Relaxed crystal structures

CsAu(IO3)4 (C2), relaxed in r2SCAN:
{"group": "C2", "cell": {"a": 13.883, "b": 5.689, "c": 8.462, "beta": 108.55}, "sites": [["Cs", "2a", 0, 0, 0], ["Au", "2b", 0, 0.8194, 0.5], ["I", "4c", 0.1551, 0.5267, 0.349], ["I", "4c", 0.1788, 0.5773, 0.8309], ["O", "4c", 0.0336, 0.4555, 0.2041], ["O", "4c", 0.0985, 0.8387, 0.7285], ["O", "4c", 0.1184, 0.8256, 0.4137], ["O", "4c", 0.1515, 0.3636, 0.5296], ["O", "4c", 0.2021, 0.6997, 0.0364], ["O", "4c", 0.207, 0.1671, 0.2078]]}

NaAu(IO3)4 (C2), relaxed in r2SCAN:
{"group": "C2", "cell": {"a": 13.475, "b": 5.363, "c": 8.591, "beta": 111.24}, "sites": [["Na", "2a", 0, 0, 0], ["Au", "2b", 0, 0.2689, 0.5], ["I", "4c", 0.1441, 0.5786, 0.3284], ["I", "4c", 0.1884, 0.5391, 0.8305], ["O", "4c", 0.013, 0.6815, 0.1985], ["O", "4c", 0.1018, 0.2626, 0.3803], ["O", "4c", 0.121, 0.2479, 0.7156], ["O", "4c", 0.1595, 0.7351, 0.5211], ["O", "4c", 0.1822, 0.9487, 0.1686], ["O", "4c", 0.1971, 0.4138, 0.0302]]}

CsAu(BrO3)4 (C2), relaxed in r2SCAN:
{"group": "C2", "cell": {"a": 14.008, "b": 5.6, "c": 8.742, "beta": 111.24}, "sites": [["Cs", "2a", 0, 0, 0], ["Au", "2b", 0, 0.8175, 0.5], ["Br", "4c", 0.1443, 0.5319, 0.3601], ["Br", "4c", 0.1798, 0.6065, 0.8301], ["O", "4c", 0.0411, 0.4777, 0.2005], ["O", "4c", 0.0963, 0.8485, 0.7305], ["O", "4c", 0.1184, 0.8207, 0.4224], ["O", "4c", 0.1393, 0.3582, 0.5068], ["O", "4c", 0.2006, 0.6931, 0.0175], ["O", "4c", 0.2175, 0.1627, 0.2091]]}

CsAu(IO3)4 (I-4), relaxed in r2SCAN:
{"group": "I-4", "cell": {"a": 10.554, "c": 6.588}, "sites": [["Cs", "2c", 0, 0.5, 0.25], ["Au", "2a", 0, 0, 0], ["I", "8g", 0.2496, 0.148, 0.2075], ["O", "8g", 0.1829, 0.049, -0.0113], ["O", "8g", 0.4098, 0.1522, 0.1237], ["O", "8g", 0.1982, 0.2999, 0.1199]]}

KAu(IO3)4 (P-1), relaxed in r2SCAN:
{"group": "P-1", "cell": {"a": 5.355, "b": 6.728, "c": 8.695, "alpha": 110.59, "beta": 92, "gamma": 93.29}, "sites": [["K", "1b", 0, 0, 0.5], ["Au", "1a", 0, 0, 0], ["I", "2i", 0.6428, 0.2873, 0.8319], ["I", "2i", 0.6503, 0.3385, 0.308], ["O", "2i", 0.5524, 0.0314, 0.6799], ["O", "2i", 0.9405, 0.1946, 0.2289], ["O", "2i", 0.9553, 0.2273, 0.9058], ["O", "2i", 0.4683, 0.2726, 0.0014], ["O", "2i", 0.7421, 0.388, 0.5189], ["O", "2i", 0.7374, 0.5949, 0.2918]]}

LiAu(IO3)4 (C2), relaxed in r2SCAN:
{"group": "C2", "cell": {"a": 13.352, "b": 5.345, "c": 8.797, "beta": 114.11}, "sites": [["Li", "2a", 0, 0, 0], ["Au", "2b", 0, 0.6264, 0.5], ["I", "4c", 0.1383, 0.3247, 0.321], ["I", "4c", 0.1992, 0.3566, 0.8314], ["O", "4c", 0.0034, 0.2115, 0.1874], ["O", "4c", 0.0918, 0.6349, 0.37], ["O", "4c", 0.1358, 0.6489, 0.7064], ["O", "4c", 0.162, 0.1628, 0.5115], ["O", "4c", 0.1654, 0.9431, 0.1506], ["O", "4c", 0.2033, 0.4806, 0.0247]]}

CsAu(IO3)4 (P-1), relaxed in r2SCAN:
{"group": "P-1", "cell": {"a": 5.43, "b": 6.97, "c": 8.951, "alpha": 110.29, "beta": 90.29, "gamma": 91.91}, "sites": [["Cs", "1b", 0, 0, 0.5], ["Au", "1a", 0, 0, 0], ["I", "2i", 0.618, 0.2745, 0.8356], ["I", "2i", 0.6495, 0.3431, 0.3021], ["O", "2i", 0.51, 0.0309, 0.6991], ["O", "2i", 0.9406, 0.2054, 0.2175], ["O", "2i", 0.9258, 0.2018, 0.8949], ["O", "2i", 0.4476, 0.2873, 0.0102], ["O", "2i", 0.7378, 0.3932, 0.5051], ["O", "2i", 0.73, 0.5866, 0.2798]]}

RbAu(IO3)4 (C2), relaxed in r2SCAN:
{"group": "C2", "cell": {"a": 13.637, "b": 5.553, "c": 8.394, "beta": 108.77}, "sites": [["Rb", "2a", 0, 0, 0], ["Au", "2b", 0, 0.8309, 0.5], ["I", "4c", 0.1542, 0.5252, 0.3451], ["I", "4c", 0.1783, 0.5747, 0.8329], ["O", "4c", 0.0295, 0.4522, 0.1998], ["O", "4c", 0.1006, 0.8492, 0.7307], ["O", "4c", 0.1185, 0.8339, 0.4089], ["O", "4c", 0.1501, 0.3636, 0.5292], ["O", "4c", 0.1989, 0.6996, 0.0399], ["O", "4c", 0.2024, 0.1653, 0.1974]]}

LiAu(IO3)4 (P-1), relaxed in r2SCAN:
{"group": "P-1", "cell": {"a": 6.259, "b": 6.166, "c": 8.031, "alpha": 112.22, "beta": 77.08, "gamma": 105.13}, "sites": [["Li", "1b", 0, 0, 0.5], ["Au", "1a", 0, 0, 0], ["I", "2i", 0.7192, 0.2992, 0.8386], ["I", "2i", 0.6958, 0.3533, 0.3305], ["O", "2i", 0.7207, 0.0085, 0.672], ["O", "2i", 0.8902, 0.1342, 0.2697], ["O", "2i", 0.9011, 0.278, 0.9948], ["O", "2i", 0.454, 0.2425, -0.0278], ["O", "2i", 0.6145, 0.3777, 0.5669], ["O", "2i", 0.8991, 0.6273, 0.3594]]}

CsAu(IO3)4 (C2), relaxed in PBEsol:
{"group": "C2", "cell": {"a": 13.711, "b": 5.744, "c": 8.179, "beta": 107.87}, "sites": [["Cs", "2a", 0, 0, 0], ["Au", "2b", 0, 0.8176, 0.5], ["I", "4c", 0.1569, 0.5222, 0.3489], ["I", "4c", 0.1806, 0.5747, 0.834], ["O", "4c", 0.0323, 0.4483, 0.2065], ["O", "4c", 0.0987, 0.837, 0.7329], ["O", "4c", 0.1202, 0.8249, 0.4115], ["O", "4c", 0.1538, 0.3704, 0.5434], ["O", "4c", 0.2043, 0.7017, 0.048], ["O", "4c", 0.2032, 0.1741, 0.2054]]}
